Relaxed surfaces of Ni8Pd3As4 (Fm-3m)

Miller indices refer to the conventional cell with roughly a = 11.5 Å. A slab's termination, or an adsorbate's site, needn't be the most stable one. Unless it was free, the lattice is the bulk crystal's, which may come from another functional.

A (110) slab (24 As, 48 Ni and 18 Pd atoms), relaxed in r2SCAN with the first 30 atoms held:
90
Lattice="8.0631 0 0 0 11.403 0 0 0 25.0421" pbc="T T F"
Ni 4.032 1.908 11.172
Ni 4.032 9.495 11.172
Pd 1.684 5.701 11.523
Pd 6.379 5.701 11.523
Ni 0 1.339 11.732
Ni 0 10.064 11.732
As 2.016 2.851 11.855
As 6.047 2.851 11.855
As 2.016 8.552 11.855
As 6.047 8.552 11.855
Ni 4.032 4.363 11.977
Ni 4.032 7.04 11.977
Pd 2.348 0 12.186
Pd 5.716 0 12.186
Ni 0 3.793 12.538
Ni 0 7.61 12.538
As 0 0 13.871
As 4.032 0 13.871
Ni 1.333 1.908 13.871
Ni 6.731 1.908 13.871
Pd 4.032 2.382 13.871
Ni 2.138 4.363 13.871
Ni 5.925 4.363 13.871
As 0 5.701 13.871
As 4.032 5.701 13.871
Ni 2.138 7.04 13.871
Ni 5.925 7.04 13.871
Pd 4.032 9.021 13.871
Ni 1.333 9.495 13.871
Ni 6.731 9.495 13.871
Pd 2.238 0 7.636
Pd 5.825 0 7.636
Ni 0 4.033 7.581
Ni 4.032 4.056 7.629
Ni 4.032 7.347 7.629
Ni 0 7.37 7.581
As 2 2.737 7.733
As 6.063 2.737 7.733
As 2 8.666 7.733
As 6.063 8.666 7.733
Ni 0 1.506 8.079
Pd 2.073 5.701 8.086
Pd 5.99 5.701 8.086
Ni 0 9.897 8.079
Ni 4.032 1.825 8.54
Ni 4.032 9.578 8.54
As 0 5.701 9.342
As 0 0 9.825
Ni 2.73 3.741 9.791
Ni 5.333 3.741 9.791
Ni 2.73 7.662 9.791
Ni 5.333 7.662 9.791
As 4.032 0 9.874
Ni 1.88 1.368 9.871
Ni 6.183 1.368 9.871
As 4.032 5.701 9.873
Ni 1.88 10.035 9.871
Ni 6.183 10.035 9.871
Pd 0 3.391 10.046
Pd 0 8.012 10.046
Ni 0 3.752 15.12
Ni 0 7.651 15.12
Pd 2.353 0 15.501
Pd 5.71 0 15.501
Ni 4.032 4.376 15.742
Ni 4.032 7.027 15.742
As 1.99 2.827 15.902
As 6.073 2.827 15.902
As 1.99 8.576 15.902
As 6.073 8.576 15.902
Ni 0 1.292 16.05
Ni 0 10.111 16.05
Pd 1.506 5.701 16.376
Pd 6.557 5.701 16.376
Ni 4.032 1.909 16.603
Ni 4.032 9.494 16.603
Ni 1.917 1.287 17.778
Ni 6.147 1.287 17.778
Pd 0 3.357 17.77
Ni 2.729 3.767 17.805
Ni 5.334 3.767 17.805
As 4.032 5.701 17.784
Ni 2.729 7.636 17.805
Ni 5.334 7.636 17.805
Pd 0 8.046 17.77
Ni 1.917 10.116 17.778
Ni 6.147 10.116 17.778
As 4.032 0 17.981
As 0 0 18.088
As 0 5.701 18.33

A (110) slab (24 As, 48 Ni and 18 Pd atoms), relaxed in r2SCAN with the first 36 atoms held:
90
Lattice="8.0631 0 0 0 11.403 0 0 0 26.3747" pbc="T T F"
Ni 4.032 1.908 11.172
Ni 4.032 9.495 11.172
Pd 1.684 5.701 11.523
Pd 6.379 5.701 11.523
Ni 0 1.339 11.732
Ni 0 10.064 11.732
As 2.016 2.851 11.855
As 6.047 2.851 11.855
As 2.016 8.552 11.855
As 6.047 8.552 11.855
Ni 4.032 4.363 11.977
Ni 4.032 7.04 11.977
Pd 2.348 0 12.186
Pd 5.716 0 12.186
Ni 0 3.793 12.538
Ni 0 7.61 12.538
As 0 0 13.871
As 4.032 0 13.871
Ni 1.333 1.908 13.871
Ni 6.731 1.908 13.871
Pd 4.032 2.382 13.871
Ni 2.138 4.363 13.871
Ni 5.925 4.363 13.871
As 0 5.701 13.871
As 4.032 5.701 13.871
Ni 2.138 7.04 13.871
Ni 5.925 7.04 13.871
Pd 4.032 9.021 13.871
Ni 1.333 9.495 13.871
Ni 6.731 9.495 13.871
Ni 0 3.793 15.203
Ni 0 7.61 15.203
Pd 2.348 0 15.555
Pd 5.716 0 15.555
Ni 4.032 4.363 15.764
Ni 4.032 7.04 15.764
Ni 0 4.014 7.633
Pd 2.319 0.024 7.664
Pd 5.744 0.024 7.664
As 1.964 2.737 7.755
As 6.099 2.737 7.755
Ni 4.032 7.158 7.8
As 2.008 8.695 7.81
As 6.055 8.695 7.81
Ni 4.032 4.608 7.898
Ni 0 1.429 8.046
Pd 1.682 6.086 7.955
Pd 6.381 6.086 7.955
Ni 0 9.967 8.032
Ni 4.032 2.068 8.523
Ni 4.032 9.504 8.595
As 0 5.564 9.591
As 0 0.008 9.839
As 4.032 0.054 9.765
Ni 2.627 3.819 9.788
Ni 5.436 3.819 9.788
Pd 0 7.961 9.809
Ni 1.906 1.365 9.871
Ni 6.157 1.365 9.871
As 4.032 5.711 9.906
Ni 2.719 7.642 9.857
Ni 5.344 7.642 9.857
Ni 1.86 10.029 9.889
Ni 6.203 10.029 9.889
Pd 0 3.258 10.047
As 1.991 2.865 15.904
As 6.072 2.865 15.904
As 1.994 8.576 15.898
As 6.069 8.576 15.898
Ni 0 10.115 16.042
Ni 0 1.316 16.053
Pd 1.546 5.669 16.433
Pd 6.517 5.669 16.433
Ni 4.032 1.843 16.498
Ni 4.032 9.492 16.614
Ni 1.903 1.346 17.802
Ni 6.16 1.346 17.802
Pd 0 3.407 17.811
As 4.032 5.722 17.814
Ni 2.72 7.659 17.822
Ni 5.343 7.659 17.822
Pd 0 8.107 17.823
Ni 1.91 10.13 17.803
Ni 6.153 10.13 17.803
Ni 2.778 3.735 17.872
Ni 5.285 3.735 17.872
As 0 0.03 18.08
As 4.032 11.247 18.127
As 0 5.764 18.351
Ni 4.032 1.949 18.894

A (111) slab (16 As, 32 Ni and 12 Pd atoms), relaxed in r2SCAN with the first 23 atoms held:
60
Lattice="8.0631 0 0 -4.0316 6.9829 0 0 0 26.3032" pbc="T T F"
As 0 2.328 11.205
As 4.032 2.328 11.205
As -2.016 5.819 11.205
As 2.016 5.819 11.205
Ni 0 4.655 12.178
Ni 1.333 0.769 12.307
Ni 6.731 0.769 12.307
Ni 4.032 5.444 12.307
Pd 4.032 0.383 12.58
Pd 2.348 3.3 12.58
Pd 5.716 3.3 12.58
Ni 0 2.469 13.724
Ni -1.893 5.748 13.724
Ni 1.893 5.748 13.724
Ni 0 0 14.483
As 2.016 1.164 14.496
As 6.047 1.164 14.496
Ni 4.032 2.328 14.51
As 0 4.655 14.496
As 4.032 4.655 14.496
Ni -1.893 3.562 15.269
Ni 1.893 3.562 15.269
Ni 0 6.841 15.269
Ni 1.975 1.14 7.419
Ni 6.088 1.14 7.419
Ni 4.032 4.702 7.419
As 0 0 7.665
As 4.032 0.016 7.817
As 2.029 3.484 7.817
As 6.034 3.484 7.817
Ni 0 4.655 7.982
Ni 4.032 2.328 8.21
Ni 0 2.204 8.595
Ni -2.123 5.881 8.595
Ni 2.123 5.881 8.595
Pd 2.29 1.322 9.956
Pd 5.773 1.322 9.956
Pd 4.032 4.338 9.956
Ni 0 0 10.09
Ni -1.343 3.88 10.056
Ni 1.343 3.88 10.056
Ni 0 6.206 10.056
Pd 0 1.869 16.42
Pd -2.413 6.048 16.42
Pd 2.413 6.048 16.42
Ni 2.717 1.569 16.632
Ni 5.346 1.569 16.632
Ni 4.032 3.846 16.632
Ni 0 4.655 16.768
As 4.032 0.061 17.889
As 2.069 3.461 17.889
As 5.995 3.461 17.889
As 0 0 17.998
Ni 4.032 2.328 18.638
Ni 0 3.167 18.798
Ni -1.289 5.399 18.798
Ni 1.289 5.399 18.798
Pd 1.803 1.041 19.066
Pd 6.26 1.041 19.066
Pd 4.032 4.901 19.066

A (100) slab (16 As, 32 Ni and 12 Pd atoms), relaxed in r2SCAN with the first 24 atoms held:
60
Lattice="8.0631 0 0 0 8.0631 0 0 0 25.683" pbc="T T F"
Ni 2.699 0 10.933
Ni 5.364 0 10.933
Ni 0 2.699 10.933
Ni 0 5.364 10.933
Ni 4.032 2.138 11.503
Ni 2.138 4.032 11.503
Ni 5.925 4.032 11.503
Ni 4.032 5.925 11.503
As 0 0 12.841
As 4.032 0 12.841
Pd 1.684 1.684 12.841
Pd 6.379 1.684 12.841
As 0 4.032 12.841
As 4.032 4.032 12.841
Pd 1.684 6.379 12.841
Pd 6.379 6.379 12.841
Ni 4.032 2.138 14.18
Ni 2.138 4.032 14.18
Ni 5.925 4.032 14.18
Ni 4.032 5.925 14.18
Ni 2.699 0 14.75
Ni 5.364 0 14.75
Ni 0 2.699 14.75
Ni 0 5.364 14.75
As 0 0 7.225
Ni 1.847 0 8.577
Ni 6.217 0 8.577
Ni 0 1.847 8.577
Ni 0 6.217 8.577
Ni 4.032 1.189 9.136
Ni 1.189 4.032 9.136
Ni 6.874 4.032 9.136
Ni 4.032 6.874 9.136
Pd 4.032 4.032 9.508
As 2.051 2.051 9.796
As 6.012 2.051 9.796
As 2.051 6.012 9.796
As 6.012 6.012 9.796
Pd 0 0 10.529
Pd 0 0 15.285
As 2.003 2.003 15.717
As 6.06 2.003 15.717
As 2.003 6.06 15.717
As 6.06 6.06 15.717
Pd 4.032 4.032 16.206
Ni 4.032 1.263 16.54
Ni 1.263 4.032 16.54
Ni 6.8 4.032 16.54
Ni 4.032 6.8 16.54
Ni 1.86 0 17.242
Ni 6.203 0 17.242
Ni 0 1.86 17.242
Ni 0 6.203 17.242
Pd 2.521 2.521 18.297
Pd 5.542 2.521 18.297
Pd 2.521 5.542 18.297
Pd 5.542 5.542 18.297
As 4.032 0 18.499
As 0 4.032 18.499
As 4.032 4.032 19.399

A (311) slab (24 As, 48 Ni and 18 Pd atoms), relaxed in r2SCAN with the first 32 atoms held:
90
Lattice="8.0631 0 0 -4.0316 13.3712 0 0 0 25.738" pbc="T T F"
Pd 4.032 2.631 11.013
Ni 0 5.01 10.982
Pd -2.348 9.417 11.579
Pd 2.348 9.417 11.579
Ni 0 0.824 11.722
Ni 4.032 5.274 11.736
Ni -1.893 6.723 11.789
Ni 1.893 6.723 11.789
Ni 4.032 0.074 11.998
As 2.016 4.254 12.297
As 6.047 4.254 12.297
As 0 10.94 12.297
As 4.032 10.94 12.297
Ni 0 8.435 12.596
Ni 2.138 1.786 12.805
Ni 5.925 1.786 12.805
Ni 0 3.235 12.858
Ni 4.032 7.685 12.873
Pd -2.348 12.463 13.015
Pd 2.348 12.463 13.015
Ni 4.032 3.499 13.613
Pd 0 5.878 13.581
As 0 1.216 14.016
As 4.032 1.216 14.016
Ni 2.699 5.676 14.009
Ni 5.364 5.676 14.009
As -2.016 7.901 14.016
As 2.016 7.901 14.016
Ni -1.333 10.126 14.023
Ni 1.333 10.126 14.023
Ni 0 12.303 14.42
Pd 4.032 9.925 14.451
As 4.032 0.095 7.337
Pd 0 8.621 7.92
As 4.032 4.098 8.011
Pd 2.56 2.227 8.431
Pd 5.503 2.227 8.431
Ni 0 11.408 8.444
Ni -2.08 12.876 8.46
Ni 2.08 12.876 8.46
Ni 0 6.053 8.698
As 0 3.67 8.837
As -1.968 10.215 8.815
As 1.968 10.215 8.815
Ni 0 1.182 9.144
Pd 2.457 5.065 9.533
Pd 5.607 5.065 9.533
Ni -1.964 7.815 9.451
Ni 1.964 7.815 9.451
Ni 4.032 9.383 9.474
Ni 4.032 0.35 9.599
Pd 4.032 11.974 10.033
Ni 0 9.599 10.269
As 4.032 7.195 10.394
As 1.972 0.616 10.57
As 6.091 0.616 10.57
Ni 1.285 2.844 10.645
Ni 6.779 2.844 10.645
As 0 7.288 10.571
Ni -1.357 11.735 10.575
Ni 1.357 11.735 10.575
Pd 1.496 3.499 14.916
Pd 6.567 3.499 14.916
Ni 4.032 12.495 15.104
Ni 2.066 0.804 15.198
Ni 5.998 0.804 15.198
Ni 0 8.154 15.152
Ni 4.032 7.355 15.408
As 4.032 4.741 15.688
Ni 4.032 2.403 15.987
As -1.985 11.365 16.014
As 1.985 11.365 16.014
Ni 0 10.336 16.128
Ni -2.194 8.98 16.185
Ni 2.194 8.98 16.185
Pd -1.526 6.3 16.254
Pd 1.526 6.3 16.254
Ni 0 1.919 16.527
As 0 4.44 16.822
Pd 0 13.188 16.923
Ni 4.032 10.684 16.961
Ni -2.861 13.042 17.2
Ni 2.861 13.042 17.2
Ni 2.369 3.989 17.273
Ni 5.694 3.989 17.273
As 2.161 1.658 17.515
As 5.902 1.658 17.515
Ni 4.032 6.022 17.486
As 4.032 8.38 17.509
Ni 4.032 2.562 18.383
